Relaxed structures from a DFT study of Co on Ir's site at the 1/2⟨110⟩ edge dislocation in Ir (Fm-3m)

They can include metastable forms and reference structures, such as a clean host or a free molecule. Learned potentials proposed many of the starting structures, and made any amorphous part.

The defect in the dipole's cell (CoIr743, net moment 0.7 μB), relaxed in PBEsol with the first 504 atoms held:
744
Lattice="42.242 0 0 0.0701 26.5451 2.3458 0 0 9.383" pbc="T T T"
Ir 19.674 1.133 0.743
Ir 2.668 1.22 0.73
Ir 16.853 1.278 0.72
Ir 5.489 1.352 0.706
Ir 8.315 1.439 0.677
Ir 11.181 1.449 0.669
Ir 14.026 1.4 0.69
Ir 28.224 7.383 0.734
Ir 30.926 7.353 0.733
Ir 33.63 7.372 0.733
Ir 36.332 7.435 0.734
Ir 25.526 7.457 0.736
Ir 39.026 7.532 0.736
Ir 22.84 7.565 0.741
Ir 41.702 7.654 0.747
Ir 33.708 0.748 0.805
Ir 36.507 0.834 0.788
Ir 39.303 0.955 0.769
Ir 42.103 1.085 0.75
Ir 20.177 7.7 0.76
Ir 2.107 7.796 0.775
Ir 17.555 7.863 0.803
Ir 4.707 7.96 0.83
Ir 7.276 8.044 0.896
Ir 9.841 8.022 0.949
Ir 12.414 8.031 0.931
Ir 14.977 8.009 0.867
Ir 6.8 3.602 1.431
Ir 9.733 3.622 1.377
Ir 12.665 3.618 1.392
Ir 26.747 3.003 1.547
Ir 23.969 3.109 1.533
Ir 37.836 3.08 1.538
Ir 21.181 3.238 1.515
Ir 40.616 3.198 1.523
Ir 1.162 3.329 1.503
Ir 18.383 3.382 1.49
Ir 3.962 3.468 1.474
Ir 15.565 3.534 1.456
Ir 34.949 9.616 1.505
Ir 37.622 9.698 1.511
Ir 40.283 9.813 1.522
Ir 0.686 9.95 1.541
Ir 40.096 16.521 1.542
Ir 29.52 2.937 1.554
Ir 32.292 2.931 1.555
Ir 35.063 2.984 1.55
Ir 18.97 10.005 1.554
Ir 3.313 10.1 1.57
Ir 5.931 10.223 1.606
Ir 13.737 10.248 1.623
Ir 16.351 10.158 1.589
Ir 8.541 10.271 1.633
Ir 11.137 10.272 1.638
Ir 0.492 16.664 1.564
Ir 3.149 16.787 1.577
Ir 5.818 16.881 1.584
Ir 8.494 16.936 1.588
Ir 11.169 16.945 1.59
Ir 13.844 16.908 1.586
Ir 8.284 5.759 2.011
Ir 11.192 5.761 1.983
Ir 14.15 5.728 2.069
Ir 17.116 5.632 2.23
Ir 5.264 5.703 2.182
Ir 30.916 5.138 2.314
Ir 25.435 5.249 2.306
Ir 28.178 5.171 2.312
Ir 33.652 5.159 2.313
Ir 36.393 5.227 2.308
Ir 39.138 5.327 2.3
Ir 22.684 5.359 2.296
Ir 41.892 5.447 2.288
Ir 19.923 5.49 2.277
Ir 2.424 5.579 2.26
Ir 36.253 11.873 2.282
Ir 38.904 11.98 2.296
Ir 41.544 12.115 2.315
Ir 1.937 12.261 2.339
Ir 38.68 18.671 2.3
Ir 41.312 18.822 2.337
Ir 40.864 25.39 2.347
Ir 1.424 25.523 2.329
Ir 4.221 25.648 2.309
Ir 18.241 25.573 2.321
Ir 7.017 25.749 2.291
Ir 15.44 25.696 2.301
Ir 9.823 25.798 2.282
Ir 12.638 25.779 2.285
Ir 17.726 12.317 2.352
Ir 4.569 12.395 2.368
Ir 15.094 12.433 2.383
Ir 7.204 12.476 2.398
Ir 9.835 12.503 2.415
Ir 12.462 12.49 2.409
Ir 1.739 18.95 2.353
Ir 4.428 19.056 2.357
Ir 7.128 19.131 2.358
Ir 15.235 19.091 2.356
Ir 9.832 19.166 2.358
Ir 12.534 19.152 2.358
Ir 38.052 25.254 2.368
Ir 6.901 1.404 3.036
Ir 12.611 1.437 3.022
Ir 9.741 1.451 3.015
Ir 35.109 0.785 3.143
Ir 37.904 0.892 3.124
Ir 40.702 1.019 3.105
Ir 21.08 1.062 3.099
Ir 1.263 1.153 3.086
Ir 18.266 1.205 3.077
Ir 4.078 1.289 3.065
Ir 15.44 1.345 3.052
Ir 26.874 7.415 3.08
Ir 29.575 7.362 3.079
Ir 32.278 7.357 3.079
Ir 34.981 7.399 3.079
Ir 24.181 7.507 3.083
Ir 37.68 7.48 3.08
Ir 21.505 7.63 3.094
Ir 40.367 7.59 3.086
Ir 0.788 7.722 3.104
Ir 18.86 7.777 3.123
Ir 3.413 7.877 3.145
Ir 37.529 14.145 3.074
Ir 40.161 14.284 3.102
Ir 0.554 14.429 3.126
Ir 3.196 14.561 3.144
Ir 16.465 14.604 3.149
Ir 0.226 21.094 3.146
Ir 2.979 21.211 3.135
Ir 5.723 21.307 3.128
Ir 13.938 21.339 3.125
Ir 8.463 21.368 3.123
Ir 11.2 21.38 3.123
Ir 16.264 7.949 3.179
Ir 5.994 8.019 3.209
Ir 13.695 8.034 3.247
Ir 5.849 14.661 3.157
Ir 8.505 14.715 3.168
Ir 11.159 14.723 3.171
Ir 13.813 14.687 3.163
Ir 39.701 20.963 3.17
Ir 8.557 8.041 3.273
Ir 11.129 8.018 3.297
Ir 8.262 3.624 3.741
Ir 11.193 3.619 3.722
Ir 19.783 3.308 3.849
Ir 2.56 3.398 3.836
Ir 5.374 3.54 3.803
Ir 16.979 3.456 3.82
Ir 14.134 3.597 3.773
Ir 33.611 9.59 3.849
Ir 30.906 2.926 3.9
Ir 28.134 2.964 3.897
Ir 33.677 2.951 3.899
Ir 36.449 3.028 3.89
Ir 25.36 3.052 3.886
Ir 39.225 3.137 3.877
Ir 22.576 3.172 3.871
Ir 42.009 3.262 3.859
Ir 36.286 9.652 3.853
Ir 38.954 9.752 3.861
Ir 20.285 9.927 3.886
Ir 41.608 9.879 3.876
Ir 2.001 10.024 3.9
Ir 17.659 10.085 3.916
Ir 4.623 10.17 3.934
Ir 38.783 16.446 3.872
Ir 41.413 16.594 3.9
Ir 1.818 16.728 3.917
Ir 4.482 16.838 3.927
Ir 7.156 16.914 3.933
Ir 9.832 16.946 3.935
Ir 12.507 16.933 3.934
Ir 15.18 16.873 3.929
Ir 40.962 23.214 3.93
Ir 1.507 23.342 3.911
Ir 4.286 23.459 3.897
Ir 7.058 23.548 3.886
Ir 15.374 23.501 3.892
Ir 9.83 23.593 3.882
Ir 12.601 23.575 3.884
Ir 15.043 10.213 3.953
Ir 7.238 10.257 3.968
Ir 9.84 10.274 3.984
Ir 12.435 10.265 3.979
Ir 38.165 23.075 3.957
Ir 9.744 5.763 4.33
Ir 6.777 5.737 4.43
Ir 12.648 5.752 4.35
Ir 15.676 5.691 4.517
Ir 24.061 5.301 4.647
Ir 37.765 5.274 4.65
Ir 21.305 5.423 4.634
Ir 40.514 5.385 4.641
Ir 1.031 5.513 4.623
Ir 3.833 5.646 4.58
Ir 18.526 5.561 4.604
Ir 37.58 11.921 4.634
Ir 5.619 25.703 4.646
Ir 14.04 25.745 4.637
Ir 8.418 25.781 4.63
Ir 11.232 25.798 4.628
Ir 29.547 5.148 4.66
Ir 32.284 5.142 4.66
Ir 26.807 5.205 4.655
Ir 35.022 5.188 4.657
Ir 40.225 12.045 4.651
Ir 0.62 12.187 4.672
Ir 3.253 12.332 4.699
Ir 5.886 12.443 4.729
Ir 16.41 12.382 4.713
Ir 13.778 12.468 4.744
Ir 39.99 18.75 4.668
Ir 0.401 18.888 4.692
Ir 3.081 19.006 4.701
Ir 5.777 19.098 4.703
Ir 13.885 19.127 4.703
Ir 8.48 19.154 4.704
Ir 11.183 19.165 4.704
Ir 36.641 25.188 4.726
Ir 39.46 25.323 4.703
Ir 42.266 25.457 4.684
Ir 2.823 25.587 4.665
Ir 16.84 25.638 4.656
Ir 8.52 12.495 4.755
Ir 11.148 12.501 4.761
Ir 19.675 1.132 5.434
Ir 42.103 1.085 5.442
Ir 2.668 1.22 5.422
Ir 16.853 1.279 5.411
Ir 5.489 1.353 5.398
Ir 8.315 1.439 5.369
Ir 11.181 1.449 5.36
Ir 14.027 1.4 5.381
Ir 28.224 7.383 5.425
Ir 30.926 7.353 5.424
Ir 33.63 7.372 5.425
Ir 36.332 7.435 5.425
Ir 25.526 7.457 5.427
Ir 39.026 7.532 5.428
Ir 22.84 7.565 5.433
Ir 41.702 7.653 5.439
Ir 38.845 14.211 5.434
Ir 33.708 0.748 5.496
Ir 36.507 0.834 5.479
Ir 39.303 0.955 5.46
Ir 20.177 7.7 5.451
Ir 2.107 7.796 5.467
Ir 17.555 7.863 5.494
Ir 4.706 7.96 5.521
Ir 41.478 14.357 5.46
Ir 1.874 14.498 5.481
Ir 4.521 14.617 5.497
Ir 7.177 14.694 5.509
Ir 9.832 14.725 5.517
Ir 12.485 14.711 5.514
Ir 15.139 14.652 5.502
Ir 38.296 20.897 5.538
Ir 41.089 21.03 5.501
Ir 1.604 21.155 5.486
Ir 4.352 21.263 5.477
Ir 7.094 21.343 5.471
Ir 15.309 21.3 5.474
Ir 9.832 21.38 5.468
Ir 12.568 21.366 5.469
Ir 7.276 8.044 5.588
Ir 9.841 8.022 5.641
Ir 12.414 8.031 5.622
Ir 14.977 8.009 5.559
Ir 15.564 3.534 6.148
Ir 6.8 3.602 6.122
Ir 9.733 3.622 6.068
Ir 12.665 3.618 6.084
Ir 29.52 2.937 6.245
Ir 32.292 2.931 6.246
Ir 26.747 3.003 6.238
Ir 35.063 2.984 6.241
Ir 23.969 3.109 6.225
Ir 37.836 3.08 6.229
Ir 21.181 3.238 6.207
Ir 40.616 3.198 6.214
Ir 1.162 3.329 6.194
Ir 18.384 3.381 6.181
Ir 3.962 3.468 6.166
Ir 34.949 9.616 6.197
Ir 37.622 9.698 6.203
Ir 40.283 9.813 6.213
Ir 0.686 9.95 6.232
Ir 18.97 10.005 6.245
Ir 40.096 16.521 6.234
Ir 2.897 23.403 6.249
Ir 16.763 23.449 6.244
Ir 5.673 23.508 6.236
Ir 13.988 23.544 6.232
Ir 8.444 23.577 6.229
Ir 11.215 23.592 6.228
Ir 3.313 10.1 6.262
Ir 5.931 10.223 6.298
Ir 13.737 10.248 6.314
Ir 16.351 10.158 6.28
Ir 8.541 10.271 6.324
Ir 11.137 10.272 6.33
Ir 0.492 16.664 6.256
Ir 3.149 16.787 6.269
Ir 5.818 16.881 6.276
Ir 8.494 16.936 6.28
Ir 11.169 16.945 6.281
Ir 13.844 16.908 6.277
Ir 39.565 23.145 6.288
Ir 0.115 23.28 6.266
Ir 8.284 5.759 6.702
Ir 11.192 5.761 6.675
Ir 14.15 5.728 6.76
Ir 17.116 5.632 6.922
Ir 5.264 5.703 6.873
Ir 30.916 5.138 7.006
Ir 25.435 5.249 6.998
Ir 28.178 5.17 7.004
Ir 33.652 5.159 7.005
Ir 36.393 5.227 7
Ir 39.138 5.327 6.992
Ir 22.684 5.359 6.987
Ir 41.892 5.447 6.98
Ir 19.923 5.49 6.968
Ir 2.424 5.579 6.952
Ir 36.253 11.873 6.973
Ir 38.904 11.98 6.988
Ir 41.544 12.115 7.006
Ir 1.936 12.261 7.031
Ir 17.726 12.317 7.043
Ir 38.68 18.671 6.992
Ir 41.312 18.822 7.029
Ir 1.739 18.95 7.044
Ir 4.428 19.056 7.048
Ir 7.128 19.131 7.049
Ir 15.235 19.091 7.048
Ir 9.832 19.166 7.05
Ir 12.534 19.152 7.049
Ir 40.864 25.39 7.039
Ir 1.424 25.523 7.02
Ir 4.221 25.648 7.001
Ir 18.241 25.573 7.013
Ir 7.017 25.749 6.983
Ir 15.441 25.696 6.992
Ir 9.823 25.798 6.973
Ir 12.638 25.779 6.977
Ir 4.569 12.395 7.059
Ir 15.094 12.433 7.075
Ir 7.204 12.476 7.089
Ir 9.835 12.503 7.106
Ir 12.462 12.49 7.101
Ir 38.052 25.254 7.06
Ir 15.44 1.345 7.743
Ir 6.901 1.405 7.728
Ir 12.611 1.437 7.714
Ir 9.741 1.451 7.706
Ir 35.109 0.785 7.834
Ir 37.904 0.892 7.816
Ir 40.702 1.019 7.797
Ir 21.08 1.062 7.791
Ir 1.264 1.153 7.778
Ir 18.266 1.205 7.769
Ir 4.078 1.289 7.756
Ir 26.874 7.415 7.772
Ir 29.575 7.362 7.77
Ir 32.278 7.357 7.77
Ir 34.981 7.399 7.771
Ir 24.181 7.507 7.775
Ir 37.68 7.48 7.772
Ir 21.505 7.63 7.786
Ir 40.367 7.59 7.777
Ir 0.788 7.722 7.796
Ir 18.86 7.777 7.815
Ir 3.413 7.877 7.837
Ir 37.529 14.145 7.766
Ir 40.161 14.284 7.794
Ir 0.554 14.429 7.817
Ir 3.196 14.561 7.835
Ir 16.465 14.604 7.841
Ir 5.849 14.661 7.849
Ir 0.226 21.094 7.838
Ir 2.979 21.211 7.827
Ir 5.723 21.307 7.819
Ir 13.938 21.339 7.817
Ir 8.463 21.368 7.815
Ir 11.2 21.38 7.814
Ir 16.264 7.949 7.87
Ir 5.994 8.019 7.9
Ir 13.695 8.034 7.938
Ir 8.505 14.715 7.86
Ir 11.159 14.723 7.863
Ir 13.813 14.687 7.855
Ir 39.701 20.963 7.862
Ir 8.558 8.041 7.964
Ir 11.129 8.018 7.988
Ir 8.262 3.625 8.433
Ir 11.194 3.619 8.413
Ir 19.783 3.308 8.541
Ir 2.56 3.398 8.527
Ir 5.374 3.54 8.494
Ir 16.979 3.456 8.511
Ir 14.134 3.597 8.465
Ir 33.611 9.59 8.54
Ir 36.286 9.652 8.545
Ir 30.906 2.926 8.592
Ir 28.134 2.964 8.589
Ir 33.677 2.951 8.591
Ir 36.449 3.028 8.582
Ir 25.359 3.052 8.578
Ir 39.225 3.137 8.568
Ir 22.576 3.172 8.562
Ir 42.009 3.262 8.551
Ir 38.954 9.752 8.553
Ir 20.285 9.927 8.577
Ir 41.608 9.879 8.567
Ir 2.001 10.024 8.591
Ir 17.659 10.085 8.608
Ir 4.623 10.17 8.625
Ir 15.043 10.213 8.644
Ir 38.783 16.446 8.564
Ir 41.413 16.594 8.592
Ir 1.818 16.728 8.609
Ir 4.482 16.838 8.619
Ir 7.156 16.914 8.624
Ir 9.832 16.946 8.627
Ir 12.507 16.933 8.625
Ir 15.18 16.873 8.62
Ir 38.165 23.075 8.649
Ir 40.962 23.214 8.622
Ir 1.507 23.342 8.603
Ir 4.286 23.459 8.588
Ir 7.058 23.548 8.577
Ir 15.374 23.501 8.583
Ir 9.83 23.593 8.574
Ir 12.601 23.575 8.575
Ir 7.238 10.257 8.659
Ir 9.84 10.274 8.675
Ir 12.435 10.265 8.671
Ir 9.744 5.764 9.022
Ir 12.648 5.752 9.041
Ir 6.776 5.737 9.122
Ir 15.676 5.691 9.209
Ir 26.807 5.205 9.347
Ir 35.022 5.188 9.348
Ir 24.061 5.301 9.339
Ir 37.765 5.274 9.342
Ir 21.305 5.423 9.326
Ir 40.515 5.385 9.332
Ir 1.031 5.513 9.315
Ir 3.833 5.646 9.271
Ir 18.526 5.561 9.295
Ir 37.58 11.921 9.326
Ir 40.225 12.045 9.342
Ir 16.84 25.638 9.348
Ir 5.619 25.703 9.337
Ir 14.04 25.745 9.329
Ir 8.418 25.781 9.322
Ir 11.232 25.798 9.319
Ir 29.547 5.148 9.351
Ir 32.284 5.142 9.352
Ir 0.62 12.187 9.363
Ir 3.253 12.332 9.39
Ir 5.886 12.443 9.421
Ir 16.41 12.382 9.404
Ir 8.52 12.495 9.446
Ir 13.777 12.468 9.436
Ir 39.99 18.75 9.36
Ir 0.401 18.888 9.384
Ir 3.081 19.006 9.393
Ir 5.777 19.098 9.395
Ir 13.885 19.127 9.395
Ir 8.48 19.154 9.395
Ir 11.183 19.165 9.395
Ir 36.641 25.188 9.417
Ir 39.46 25.323 9.395
Ir 42.266 25.457 9.375
Ir 2.823 25.587 9.356
Ir 11.148 12.501 9.452
Ir 38.845 14.211 10.126
Ir 41.478 14.357 10.152
Ir 1.874 14.498 10.172
Ir 4.521 14.617 10.188
Ir 7.177 14.694 10.201
Ir 9.832 14.725 10.209
Ir 12.485 14.711 10.206
Ir 15.139 14.652 10.194
Ir 38.296 20.897 10.23
Ir 41.089 21.03 10.192
Ir 1.604 21.155 10.178
Ir 4.352 21.263 10.168
Ir 7.094 21.343 10.162
Ir 15.309 21.3 10.166
Ir 9.832 21.38 10.16
Ir 12.568 21.366 10.161
Ir 2.897 23.403 10.941
Ir 16.763 23.449 10.936
Ir 5.673 23.508 10.928
Ir 13.988 23.544 10.924
Ir 8.444 23.577 10.92
Ir 11.215 23.592 10.92
Ir 39.565 23.145 10.979
Ir 0.115 23.28 10.957
Ir 30.893 0.716 0.808
Ir 28.086 0.758 0.803
Ir 25.287 0.859 0.784
Ir 22.486 0.989 0.763
Ir 29.643 16.263 1.449
Ir 32.242 16.252 1.449
Ir 26.924 9.633 1.506
Ir 29.598 9.582 1.501
Ir 32.273 9.577 1.501
Ir 24.257 9.727 1.514
Ir 21.604 9.854 1.529
Ir 27.047 16.304 1.467
Ir 34.851 16.275 1.471
Ir 24.439 16.409 1.515
Ir 37.47 16.374 1.508
Ir 21.817 16.569 1.549
Ir 19.176 16.712 1.569
Ir 16.516 16.828 1.58
Ir 28.361 18.504 2.124
Ir 30.941 18.51 2.125
Ir 33.519 18.475 2.168
Ir 36.088 18.519 2.237
Ir 28.288 11.823 2.27
Ir 30.941 11.797 2.263
Ir 33.596 11.812 2.269
Ir 25.635 11.896 2.285
Ir 22.989 12.017 2.301
Ir 20.355 12.165 2.324
Ir 25.819 18.521 2.263
Ir 23.242 18.715 2.316
Ir 20.604 18.868 2.345
Ir 21.05 25.433 2.341
Ir 17.929 18.994 2.354
Ir 26.692 25.148 2.39
Ir 29.52 25.068 2.415
Ir 32.398 25.071 2.419
Ir 35.229 25.132 2.394
Ir 23.873 25.281 2.36
Ir 29.633 14.028 3.021
Ir 32.259 14.022 3.021
Ir 27.003 14.075 3.045
Ir 34.893 14.055 3.042
Ir 26.687 0.802 3.141
Ir 23.887 0.923 3.119
Ir 24.372 14.178 3.081
Ir 21.743 14.331 3.111
Ir 19.11 14.48 3.133
Ir 19.437 21.14 3.144
Ir 16.684 21.254 3.133
Ir 29.489 0.731 3.153
Ir 32.303 0.724 3.154
Ir 36.879 20.834 3.231
Ir 25.031 20.857 3.221
Ir 22.203 21.004 3.165
Ir 28.011 20.77 3.399
Ir 30.955 20.759 3.449
Ir 33.874 20.767 3.403
Ir 28.261 9.602 3.849
Ir 30.935 9.575 3.846
Ir 25.745 16.334 3.847
Ir 28.353 16.267 3.804
Ir 30.948 16.251 3.793
Ir 33.547 16.254 3.803
Ir 36.162 16.314 3.834
Ir 25.59 9.676 3.856
Ir 22.928 9.787 3.867
Ir 23.128 16.488 3.882
Ir 20.498 16.643 3.907
Ir 17.847 16.773 3.921
Ir 20.947 23.258 3.926
Ir 18.156 23.39 3.907
Ir 29.482 22.893 4.048
Ir 35.338 22.937 3.994
Ir 26.576 22.954 3.989
Ir 23.748 23.108 3.95
Ir 32.418 22.896 4.055
Ir 29.659 18.501 4.477
Ir 32.239 18.497 4.48
Ir 34.805 18.481 4.547
Ir 29.616 11.805 4.611
Ir 32.269 11.799 4.611
Ir 34.924 11.837 4.621
Ir 26.961 11.858 4.621
Ir 24.311 11.952 4.638
Ir 27.106 18.487 4.559
Ir 24.546 18.624 4.635
Ir 37.38 18.587 4.617
Ir 21.672 12.089 4.658
Ir 19.041 12.242 4.683
Ir 21.928 18.795 4.68
Ir 19.269 18.934 4.696
Ir 16.584 19.047 4.702
Ir 25.281 25.213 4.72
Ir 22.459 25.36 4.696
Ir 19.645 25.504 4.677
Ir 28.106 25.097 4.754
Ir 30.956 25.066 4.768
Ir 33.817 25.091 4.755
Ir 28.319 14.044 5.378
Ir 30.947 14.02 5.364
Ir 33.575 14.032 5.375
Ir 25.686 14.116 5.413
Ir 36.211 14.093 5.404
Ir 23.058 14.255 5.443
Ir 30.896 0.718 5.501
Ir 28.086 0.76 5.494
Ir 25.288 0.859 5.476
Ir 22.485 0.991 5.455
Ir 20.428 14.408 5.469
Ir 17.789 14.547 5.488
Ir 23.606 20.932 5.534
Ir 20.818 21.075 5.499
Ir 18.059 21.2 5.484
Ir 26.485 20.804 5.641
Ir 35.396 20.793 5.658
Ir 29.506 20.758 5.786
Ir 32.397 20.757 5.792
Ir 29.654 16.253 6.145
Ir 32.246 16.251 6.142
Ir 26.925 9.634 6.197
Ir 29.598 9.584 6.193
Ir 32.272 9.578 6.193
Ir 24.257 9.728 6.206
Ir 21.604 9.855 6.221
Ir 27.051 16.292 6.173
Ir 34.853 16.274 6.163
Ir 24.441 16.413 6.215
Ir 37.471 16.373 6.2
Ir 21.818 16.569 6.244
Ir 19.176 16.712 6.261
Ir 16.516 16.828 6.272
Ir 25.155 23.032 6.314
Ir 36.758 23.005 6.318
Ir 22.348 23.185 6.283
Ir 19.549 23.326 6.261
Ir 28.016 22.896 6.372
Ir 30.951 22.899 6.407
Ir 33.89 22.898 6.373
Ir 30.95 18.511 6.813
Ir 28.387 18.472 6.859
Ir 33.522 18.477 6.859
Ir 36.09 18.519 6.929
Ir 28.288 11.824 6.961
Ir 30.94 11.801 6.956
Ir 33.595 11.814 6.961
Ir 25.636 11.896 6.976
Ir 22.992 12.022 6.995
Ir 20.356 12.166 7.016
Ir 25.85 18.541 6.978
Ir 23.253 18.717 7.007
Ir 20.607 18.868 7.035
Ir 17.932 18.994 7.046
Ir 21.05 25.433 7.032
Ir 26.691 25.148 7.082
Ir 29.521 25.073 7.109
Ir 32.395 25.07 7.11
Ir 35.229 25.132 7.086
Ir 23.869 25.287 7.056
Ir 29.631 14.034 7.717
Ir 32.258 14.026 7.714
Ir 27.002 14.075 7.741
Ir 34.892 14.057 7.734
Ir 29.488 0.73 7.844
Ir 32.303 0.724 7.845
Ir 26.686 0.804 7.832
Ir 23.888 0.922 7.811
Ir 24.373 14.183 7.773
Ir 21.744 14.333 7.803
Ir 19.11 14.481 7.825
Ir 19.439 21.139 7.836
Ir 16.684 21.254 7.824
Ir 36.878 20.834 7.923
Ir 25.027 20.858 7.911
Ir 22.206 21.004 7.857
Ir 28.016 20.737 8.109
Ir 30.938 20.757 8.142
Ir 33.876 20.768 8.094
Ir 28.261 9.602 8.541
Ir 30.935 9.575 8.538
Ir 25.59 9.675 8.547
Ir 25.754 16.347 8.542
Ir 28.339 16.286 8.504
Ir 30.941 16.261 8.486
Ir 33.544 16.257 8.495
Ir 36.159 16.315 8.526
Ir 22.928 9.788 8.558
Ir 23.136 16.496 8.575
Ir 20.501 16.644 8.599
Ir 17.849 16.774 8.613
Ir 23.75 23.109 8.646
Ir 20.948 23.258 8.617
Ir 18.156 23.39 8.598
Ir 26.582 22.944 8.679
Ir 29.475 22.894 8.744
Ir 32.414 22.893 8.744
Ir 35.339 22.937 8.685
Co 27.11 18.453 9.244
Ir 29.609 18.514 9.179
Ir 32.22 18.496 9.172
Ir 34.795 18.483 9.238
Ir 29.615 11.805 9.302
Ir 32.268 11.8 9.302
Ir 34.924 11.838 9.312
Ir 26.961 11.856 9.314
Ir 24.311 11.952 9.33
Ir 21.671 12.088 9.349
Ir 24.606 18.635 9.325
Ir 37.377 18.588 9.308
Ir 19.041 12.242 9.375
Ir 21.95 18.797 9.371
Ir 19.279 18.934 9.388
Ir 16.587 19.047 9.393
Ir 28.102 25.1 9.443
Ir 33.816 25.089 9.445
Ir 25.282 25.211 9.412
Ir 22.457 25.361 9.389
Ir 19.645 25.504 9.368
Ir 30.955 25.064 9.459
Ir 28.317 14.045 10.069
Ir 30.944 14.024 10.056
Ir 33.574 14.034 10.067
Ir 25.687 14.119 10.101
Ir 36.21 14.093 10.095
Ir 23.058 14.253 10.133
Ir 20.428 14.408 10.16
Ir 17.789 14.547 10.179
Ir 23.607 20.929 10.225
Ir 20.821 21.074 10.189
Ir 18.059 21.199 10.175
Ir 26.459 20.739 10.294
Ir 35.395 20.794 10.351
Ir 29.506 20.763 10.482
Ir 32.4 20.755 10.48
Ir 25.17 23.018 11.004
Ir 36.757 23.005 11.01
Ir 22.347 23.184 10.975
Ir 19.55 23.325 10.952
Ir 27.994 22.892 11.051
Ir 30.961 22.899 11.098
Ir 33.888 22.899 11.064
